Relaxed point defects in RbBiPb2Se4 (R3m)

Each is one defect in a periodic cell, named by the atoms that it adds and removes. Nearby atoms may have rearranged, and its site needn't be the most stable one. Unless it was free, the lattice is the bulk crystal's, which may come from another functional.

One Pb vacancy (Bi8Pb15Rb8Se32), relaxed in r2SCAN+rVV10:
63
Lattice="-2.1477 11.1596 0 10.7383 3.7199 0 -2.1477 -16.1194 -15.3401" pbc="T T T"
Se -0.006 -9.913 -13.008
Se 4.288 -9.896 -12.997
Se 8.566 -9.911 -13.017
Se -2.124 -6.204 -13.011
Se 2.153 -6.207 -12.999
Se 6.42 -6.208 -12.999
Se 0.019 -2.499 -13.013
Se 4.281 -2.477 -13.014
Bi 8.605 -7.468 -11.396
Bi -0.022 -7.423 -11.38
Bi 4.266 -7.428 -11.375
Bi -2.079 -3.763 -11.386
Bi 6.382 -3.761 -11.357
Bi 2.125 -3.7 -11.384
Bi 4.327 0.001 -11.397
Bi -0.002 0.067 -11.357
Se 2.139 -8.7 -9.726
Se -0.019 -4.952 -9.733
Se 8.582 -4.964 -9.732
Se 4.307 -4.942 -9.726
Se -2.149 -1.238 -9.736
Se 2.146 -1.239 -9.732
Se 6.44 -1.241 -9.737
Se 4.306 2.472 -9.728
Pb 0.067 -2.513 -7.601
Pb 4.248 -2.511 -7.599
Pb 8.649 -2.514 -7.605
Pb 6.459 1.229 -7.647
Pb -2.144 1.292 -7.603
Pb 2.129 1.313 -7.608
Pb 4.221 4.945 -7.61
Se 8.6 -0.005 -6.058
Se 6.426 3.698 -6.056
Se 6.428 -3.722 -6.044
Se 2.157 -3.649 -5.99
Se -0.004 0.014 -6.049
Se 4.309 0.025 -6.05
Se -2.231 3.662 -5.975
Se 2.219 3.676 -5.968
Pb 2.158 -1.298 -4.004
Pb 0.018 2.517 -3.984
Pb 4.221 2.517 -3.966
Pb -2.107 6.174 -3.997
Pb 2.124 6.178 -3.978
Pb 6.497 6.199 -4.005
Pb 6.438 -1.235 -3.935
Pb 8.584 2.471 -3.94
Se 6.451 1.238 -2.373
Se 2.141 1.278 -2.386
Se 4.261 4.944 -2.384
Se -0.007 4.967 -2.363
Se 8.621 4.97 -2.392
Se -2.142 8.674 -2.397
Se 2.148 8.654 -2.383
Se 6.455 8.652 -2.409
Rb 0.017 -0.003 -0.064
Rb 6.441 3.739 -0.074
Rb -0.008 7.443 -0.059
Rb 4.296 7.434 -0.072
Rb 8.58 7.442 -0.064
Rb 6.449 11.145 -0.073
Rb 2.149 11.158 -0.077
Rb 2.142 3.717 -0.048
